Relaxed structures from a DFT study of these cases:
- Mg (P63/mmc)
- pseudomorphic Mg on TiN(111), with a full layer of O in the places of the next N

They can include metastable forms and reference structures, such as a clean host or a free molecule. Learned potentials proposed many of the starting structures, and made any amorphous part.

Whole layers (MgN3O2Ti4), relaxed in r2SCAN+rVV10 with the first 4 atoms held:
10
Lattice="2.5869 -1.4935 0 0 2.9871 0 0 0 31.2" pbc="T T F"
O 0 0 2
Ti 1.725 0 2.95
N 0.862 1.494 4.17
Ti 0 0 5.389
N 1.725 0 6.619
Ti 0.862 1.494 7.863
N 0 0 9.069
Ti 1.725 0 10.194
O 0.862 1.494 11.515
Mg 1.725 0 13.026

Whole layers (MgN3O2Ti4), relaxed in r2SCAN+rVV10 with the first 4 atoms held:
10
Lattice="2.5869 -1.4935 0 0 2.9871 0 0 0 31.2" pbc="T T F"
O 0 0 2
Ti 1.725 0 2.95
N 0.862 1.494 4.17
Ti 0 0 5.389
N 1.725 0 6.612
Ti 0.862 1.494 7.844
N 0 0 9.062
Ti 1.725 0 10.232
O 0.862 1.494 11.341
Mg 0.862 1.494 13.359

Whole layers (MgN3O2Ti4), relaxed in r2SCAN+rVV10 with the first 4 atoms held:
10
Lattice="2.5869 -1.4935 0 0 2.9871 0 0 0 31.2" pbc="T T F"
O 0 0 2
Ti 1.725 0 2.95
N 0.862 1.494 4.17
Ti 0 0 5.389
N 1.724 0 6.62
Ti 0.862 1.494 7.865
N 0 0 9.069
Ti 1.724 0 10.188
O 0.862 1.494 11.524
Mg 2.587 -1.493 12.887

Whole layers (MgN3O2Ti4), relaxed in PBEsol with the first 4 atoms held:
10
Lattice="2.5869 -1.4935 0 0 2.9871 0 0 0 31.2" pbc="T T F"
O 0 0 2
Ti 1.725 0 2.95
N 0.862 1.494 4.17
Ti 0 0 5.389
N 1.725 0 6.598
Ti 0.862 1.494 7.821
N 0 0 9.027
Ti 1.725 0 10.185
O 0.862 1.494 11.296
Mg 0.862 1.494 13.313

Whole layers (MgN3O2Ti4), relaxed in rev-vdW-DF2 with the first 4 atoms held:
10
Lattice="2.5869 -1.4935 0 0 2.9871 0 0 0 31.2" pbc="T T F"
O 0 0 2
Ti 1.725 0 2.95
N 0.862 1.494 4.17
Ti 0 0 5.389
N 1.725 0 6.617
Ti 0.862 1.494 7.851
N 0 0 9.069
Ti 1.725 0 10.241
O 0.862 1.494 11.366
Mg 0.862 1.494 13.393

Whole layers (MgN3O2Ti4), relaxed in RPBE with the first 4 atoms held:
10
Lattice="2.5869 -1.4935 0 0 2.9871 0 0 0 31.2" pbc="T T F"
O 0 0 2
Ti 1.725 0 2.95
N 0.862 1.494 4.17
Ti 0 0 5.389
N 1.725 0 6.646
Ti 0.862 1.494 7.899
N 0 0 9.137
Ti 1.725 0 10.329
O 0.862 1.494 11.47
Mg 0.862 1.494 13.54

Whole layers (Mg2N3O2Ti4), relaxed in r2SCAN+rVV10 with the first 4 atoms held:
11
Lattice="2.5869 -1.4935 0 0 2.9871 0 0 0 31.2" pbc="T T F"
O 0 0 2
Ti 1.725 0 2.95
N 0.862 1.494 4.17
Ti 0 0 5.389
N 1.725 0 6.613
Ti 0.862 1.494 7.847
N 0 0 9.064
Ti 1.725 0 10.228
O 0.862 1.494 11.351
Mg 0.862 1.495 13.343
Mg 2.586 -1.492 15.924

Whole layers (Mg2N3O2Ti4), relaxed in r2SCAN+rVV10 with the first 4 atoms held:
11
Lattice="2.5869 -1.4935 0 0 2.9871 0 0 0 31.2" pbc="T T F"
O 0 0 2
Ti 1.725 0 2.95
N 0.862 1.494 4.17
Ti 0 0 5.389
N 1.725 0 6.613
Ti 0.862 1.493 7.847
N 0 2.987 9.063
Ti 1.725 0 10.228
O 0.862 1.493 11.349
Mg 0.861 1.494 13.342
Mg 1.723 0.001 15.926

Whole layers (Mg2N3O2Ti4), relaxed in r2SCAN+rVV10 with the first 4 atoms held:
11
Lattice="2.5869 -1.4935 0 0 2.9871 0 0 0 31.2" pbc="T T F"
O 0 0 2
Ti 1.725 0 2.95
N 0.862 1.494 4.17
Ti 0 0 5.389
N 1.725 0 6.621
Ti 0.862 1.494 7.867
N 0 0 9.07
Ti 1.725 0 10.179
O 0.862 1.493 11.561
Mg 0 0 12.833
Mg 0.863 1.493 15.488

Whole layers (Mg2N3O2Ti4), relaxed in r2SCAN+rVV10 with the first 4 atoms held:
11
Lattice="2.5869 -1.4935 0 0 2.9871 0 0 0 31.2" pbc="T T F"
O 0 0 2
Ti 1.725 0 2.95
N 0.862 1.494 4.17
Ti 0 0 5.389
N 1.725 0 6.62
Ti 0.862 1.494 7.866
N 0 0 9.07
Ti 1.725 0 10.18
O 0.862 1.493 11.554
Mg 0 2.986 12.834
Mg 1.725 0 15.485

Whole layers (Mg2N3O2Ti4), relaxed in r2SCAN+rVV10 with the first 4 atoms held:
11
Lattice="2.5869 -1.4935 0 0 2.9871 0 0 0 31.2" pbc="T T F"
O 0 0 2
Ti 1.725 0 2.95
N 0.862 1.494 4.17
Ti 0 0 5.389
N 1.725 0 6.621
Ti 0.862 1.494 7.866
N 0 0 9.072
Ti 1.724 0 10.183
O 0.862 1.494 11.577
Mg 1.724 0.001 12.953
Mg 0.862 1.494 15.591

Whole layers (Mg2N3O2Ti4), relaxed in r2SCAN+rVV10 with the first 4 atoms held:
11
Lattice="2.5869 -1.4935 0 0 2.9871 0 0 0 31.2" pbc="T T F"
O 0 0 2
Ti 1.725 0 2.95
N 0.862 1.494 4.17
Ti 0 0 5.389
N 1.725 0 6.62
Ti 0.862 1.493 7.865
N 0 0 9.071
Ti 1.725 0 10.183
O 0.862 1.494 11.569
Mg 1.721 0.006 12.955
Mg 2.584 -1.488 15.582

Whole layers (Mg2N3O2Ti4), relaxed in PBEsol with the first 4 atoms held:
11
Lattice="2.5869 -1.4935 0 0 2.9871 0 0 0 31.2" pbc="T T F"
O 0 0 2
Ti 1.725 0 2.95
N 0.862 1.494 4.17
Ti 0 0 5.389
N 1.725 0 6.608
Ti 0.862 1.494 7.842
N 0 0 9.038
Ti 1.725 0 10.139
O 0.862 1.494 11.499
Mg 0 0 12.796
Mg 1.725 0 15.452

Whole layers (Mg2N3O2Ti4), relaxed in rev-vdW-DF2 with the first 4 atoms held:
11
Lattice="2.5869 -1.4935 0 0 2.9871 0 0 0 31.2" pbc="T T F"
O 0 0 2
Ti 1.725 0 2.95
N 0.862 1.494 4.17
Ti 0 0 5.389
N 1.725 0 6.625
Ti 0.862 1.494 7.87
N 0 0 9.078
Ti 1.725 0 10.195
O 0.862 1.494 11.575
Mg 0 0 12.871
Mg 1.725 0 15.548

Whole layers (Mg2N3O2Ti4), relaxed in RPBE with the first 4 atoms held:
11
Lattice="2.5869 -1.4935 0 0 2.9871 0 0 0 31.2" pbc="T T F"
O 0 0 2
Ti 1.725 0 2.95
N 0.862 1.494 4.17
Ti 0 0 5.389
N 1.725 0 6.654
Ti 0.862 1.494 7.916
N 0 0 9.146
Ti 1.725 0 10.281
O 0.863 1.493 11.685
Mg 0 0 13.025
Mg 1.724 0 15.738

Whole layers (Mg3N3O2Ti4), relaxed in r2SCAN+rVV10 with the first 4 atoms held:
12
Lattice="2.5869 -1.4935 0 0 2.9871 0 0 0 31.2" pbc="T T F"
O 0 0 2
Ti 1.725 0 2.95
N 0.862 1.494 4.17
Ti 0 0 5.389
N 1.724 0 6.62
Ti 0.862 1.494 7.865
N 0 0 9.07
Ti 1.724 0 10.178
O 0.862 1.494 11.558
Mg 2.586 1.493 12.824
Mg 1.723 0 15.411
Mg 0.859 1.494 18.08

Whole layers (Mg3N3O2Ti4), relaxed in r2SCAN+rVV10 with the first 4 atoms held:
12
Lattice="2.5869 -1.4935 0 0 2.9871 0 0 0 31.2" pbc="T T F"
O 0 0 2
Ti 1.725 0 2.95
N 0.862 1.494 4.17
Ti 0 0 5.389
N 1.725 0 6.62
Ti 0.862 1.493 7.866
N 0 0 9.07
Ti 1.725 0 10.178
O 0.863 1.493 11.557
Mg 0.001 2.986 12.826
Mg 1.725 0 15.409
Mg 0.001 2.986 18.07

Whole layers (Mg3N3O2Ti4), relaxed in r2SCAN+rVV10 with the first 4 atoms held:
12
Lattice="2.5869 -1.4935 0 0 2.9871 0 0 0 31.2" pbc="T T F"
O 0 0 2
Ti 1.725 0 2.95
N 0.862 1.494 4.17
Ti 0 0 5.389
N 1.725 0 6.621
Ti 0.862 1.493 7.866
N 0 2.987 9.071
Ti 1.724 0 10.176
O 0.862 1.493 11.575
Mg 0 2.987 12.82
Mg 0.862 1.492 15.435
Mg 1.725 -0.002 18.119

Whole layers (Mg3N3O2Ti4), relaxed in r2SCAN+rVV10 with the first 4 atoms held:
12
Lattice="2.5869 -1.4935 0 0 2.9871 0 0 0 31.2" pbc="T T F"
O 0 0 2
Ti 1.725 0 2.95
N 0.862 1.494 4.17
Ti 0 0 5.389
N 1.724 0 6.621
Ti 0.862 1.494 7.866
N 0 0 9.071
Ti 1.724 0 10.177
O 0.862 1.494 11.568
Mg 2.587 -1.493 12.824
Mg 0.863 1.492 15.425
Mg 0 0 18.093

Whole layers (Mg3N3O2Ti4), relaxed in r2SCAN+rVV10 with the first 4 atoms held:
12
Lattice="2.5869 -1.4935 0 0 2.9871 0 0 0 31.2" pbc="T T F"
O 0 0 2
Ti 1.725 0 2.95
N 0.862 1.494 4.17
Ti 0 0 5.389
N 1.725 0 6.613
Ti 0.862 1.494 7.847
N 0 0 9.061
Ti 1.725 0 10.229
O 0.862 1.494 11.349
Mg 0.862 1.494 13.348
Mg 1.724 -0.001 15.959
Mg 2.584 1.489 18.646

Whole layers (Mg3N3O2Ti4), relaxed in r2SCAN+rVV10 with the first 4 atoms held:
12
Lattice="2.5869 -1.4935 0 0 2.9871 0 0 0 31.2" pbc="T T F"
O 0 0 2
Ti 1.725 0 2.95
N 0.862 1.494 4.17
Ti 0 0 5.389
N 1.725 0 6.612
Ti 0.862 1.494 7.847
N 0 0 9.062
Ti 1.725 0 10.229
O 0.862 1.494 11.35
Mg 0.862 1.494 13.347
Mg 1.725 -0.001 15.924
Mg 0.863 1.492 18.575

Whole layers (Mg3N3O2Ti4), relaxed in r2SCAN+rVV10 with the first 4 atoms held:
12
Lattice="2.5869 -1.4935 0 0 2.9871 0 0 0 31.2" pbc="T T F"
O 0 0 2
Ti 1.725 0 2.95
N 0.862 1.494 4.17
Ti 0 0 5.389
N 1.725 0 6.62
Ti 0.862 1.494 7.864
N 0 0 9.072
Ti 1.725 0 10.182
O 0.862 1.493 11.578
Mg 1.725 0 12.944
Mg 0.001 0 15.519
Mg 0.863 1.494 18.187

Whole layers (Mg3N3O2Ti4), relaxed in r2SCAN+rVV10 with the first 4 atoms held:
12
Lattice="2.5869 -1.4935 0 0 2.9871 0 0 0 31.2" pbc="T T F"
O 0 0 2
Ti 1.725 0 2.95
N 0.862 1.494 4.17
Ti 0 0 5.389
N 1.725 0 6.62
Ti 0.862 1.494 7.864
N 0 0 9.071
Ti 1.725 0 10.182
O 0.862 1.494 11.576
Mg 1.722 0.004 12.946
Mg 2.585 -1.491 15.516
Mg 1.723 0.003 18.179

Whole layers (Mg3N3O2Ti4), relaxed in r2SCAN+rVV10 with the first 4 atoms held:
12
Lattice="2.5869 -1.4935 0 0 2.9871 0 0 0 31.2" pbc="T T F"
O 0 0 2
Ti 1.725 0 2.95
N 0.862 1.494 4.17
Ti 0 0 5.389
N 1.724 0 6.621
Ti 0.862 1.493 7.865
N 0 0 9.073
Ti 1.724 0 10.18
O 0.862 1.493 11.595
Mg 1.724 0 12.937
Mg 0.861 1.494 15.54
Mg 2.586 -1.493 18.218

Whole layers (Mg3N3O2Ti4), relaxed in r2SCAN+rVV10 with the first 4 atoms held:
12
Lattice="2.5869 -1.4935 0 0 2.9871 0 0 0 31.2" pbc="T T F"
O 0 0 2
Ti 1.725 0 2.95
N 0.862 1.494 4.17
Ti 0 0 5.389
N 1.725 0 6.62
Ti 0.862 1.494 7.865
N 0 0 9.072
Ti 1.725 0 10.181
O 0.862 1.494 11.586
Mg 1.724 0.001 12.943
Mg 0.861 1.496 15.531
Mg 1.724 0.002 18.197

Whole layers (Mg3N3O2Ti4), relaxed in PBEsol with the first 4 atoms held:
12
Lattice="2.5869 -1.4935 0 0 2.9871 0 0 0 31.2" pbc="T T F"
O 0 0 2
Ti 1.725 0 2.95
N 0.862 1.494 4.17
Ti 0 0 5.389
N 1.725 0 6.608
Ti 0.862 1.494 7.842
N 0 0 9.038
Ti 1.725 0 10.138
O 0.862 1.494 11.502
Mg 0 0 12.788
Mg 1.725 0 15.376
Mg 0 0 18.041

Whole layers (Mg3N3O2Ti4), relaxed in rev-vdW-DF2 with the first 4 atoms held:
12
Lattice="2.5869 -1.4935 0 0 2.9871 0 0 0 31.2" pbc="T T F"
O 0 0 2
Ti 1.725 0 2.95
N 0.862 1.494 4.17
Ti 0 0 5.389
N 1.725 0 6.625
Ti 0.862 1.494 7.87
N 0 0 9.078
Ti 1.725 0 10.193
O 0.862 1.494 11.578
Mg 0 0 12.862
Mg 1.725 0 15.461
Mg 0 0 18.157

Whole layers (Mg3N3O2Ti4), relaxed in RPBE with the first 4 atoms held:
12
Lattice="2.5869 -1.4935 0 0 2.9871 0 0 0 31.2" pbc="T T F"
O 0 0 2
Ti 1.725 0 2.95
N 0.862 1.494 4.17
Ti 0 0 5.389
N 1.725 0 6.653
Ti 0.862 1.494 7.916
N 0 0 9.146
Ti 1.725 0 10.28
O 0.862 1.493 11.691
Mg 0 0 13.015
Mg 1.724 0 15.652
Mg 2.587 1.493 18.38
